Relaxed point defects in Ni5Si2 (Cccm)

Each is one defect in a periodic cell, named by the atoms that it adds and removes. Nearby atoms may have rearranged, and its site needn't be the most stable one. Unless it was free, the lattice is the bulk crystal's, which may come from another functional.

One interstitial Cl atom (ClNi60Si24), relaxed in r2SCAN with the lattice free:
85
Lattice="-0.0958 0.0682 9.8227 0.0255 -11.1174 -0.0779 8.469 -5.5443 4.7887" pbc="T T T"
Ni 0.053 -11.085 1.182
Ni 0.035 -8.507 1.201
Ni 0.053 -2.523 1.242
Si 4.145 -12.36 2.318
Ni 1.921 -12.132 2.443
Ni 3.704 -10.087 2.442
Si 1.481 -9.815 2.447
Si 1.311 -6.84 2.409
Ni 0.886 -4.57 2.373
Ni 5.576 -13.634 3.587
Ni 5.679 -11.093 3.559
Ni 0.243 -2.59 3.638
Ni -0.016 -8.559 3.657
Ni 5.596 -8.61 3.653
Ni 2.695 -8.144 3.682
Ni 2.837 -5.518 3.664
Ni 2.891 -3.001 3.657
Ni 3.736 -12.077 4.727
Si 6.983 -15.292 4.785
Si 7.156 -12.373 4.783
Ni 7.558 -10.017 4.8
Si 4.085 -9.794 4.833
Ni 0.864 -6.541 4.791
Si 1.365 -4.269 4.85
Si 4.246 -6.835 4.888
Si 1.515 -1.229 4.938
Ni 1.826 -10.082 5.029
Ni 6.493 -6.548 5.013
Ni 4.719 -4.497 4.99
Ni 5.632 -13.57 6.018
Ni 5.64 -11.07 6.012
Ni 5.587 -8.583 6.089
Ni 0.04 -8.479 6.099
Ni 2.74 -8.044 6.104
Ni 2.715 -5.495 6.147
Ni 2.958 -2.945 6.081
Ni 0.448 -2.724 6.245
Si 4.124 -12.342 7.228
Ni 3.656 -10.048 7.23
Si 6.978 -6.877 7.203
Ni 4.647 -6.58 7.175
Ni 6.579 -4.405 7.203
Ni 1.881 -12.062 7.257
Ni 7.536 -12.111 7.271
Si 1.408 -9.786 7.339
Si 7.133 -9.756 7.26
Si 1.259 -6.844 7.355
Si 4.329 -4.247 7.39
Ni 0.753 -4.657 7.607
Ni 5.643 -13.592 8.45
Ni 5.622 -11.025 8.465
Ni 5.51 -8.496 8.533
Ni 8.423 -5.541 8.507
Ni 2.698 -2.978 8.515
Ni -0.007 -8.479 8.589
Ni 2.815 -8.07 8.551
Ni 2.831 -5.53 8.583
Ni 0.062 -2.511 8.591
Ni 6.081 -6.012 9.069
Ni 3.704 -12.145 9.607
Si 6.899 -15.19 9.715
Si 7.101 -12.332 9.704
Ni 1.799 -10.015 9.732
Ni 7.559 -9.995 9.718
Si 4.012 -9.846 9.673
Ni 0.824 -6.469 9.754
Si 1.252 -4.166 9.827
Si 1.44 -1.216 9.836
Si 4.195 -6.778 9.893
Ni 4.536 -4.271 9.86
Si 7.116 -7.681 9.979
Ni 5.544 -13.502 10.921
Ni 5.555 -11.03 10.919
Ni 8.216 -5.686 10.906
Ni 5.291 -8.586 11.023
Ni 2.633 -8.087 10.997
Ni 2.726 -5.46 11.038
Ni 2.711 -2.883 11.035
Ni 6.605 -15.268 12.106
Ni 7.455 -12.108 12.144
Si 7.046 -9.697 12.156
Ni 4.37 -6.745 12.287
Si 4.265 -4.2 12.259
Cl 6.574 -6.379 12.521
Ni 8.409 -16.59 13.344
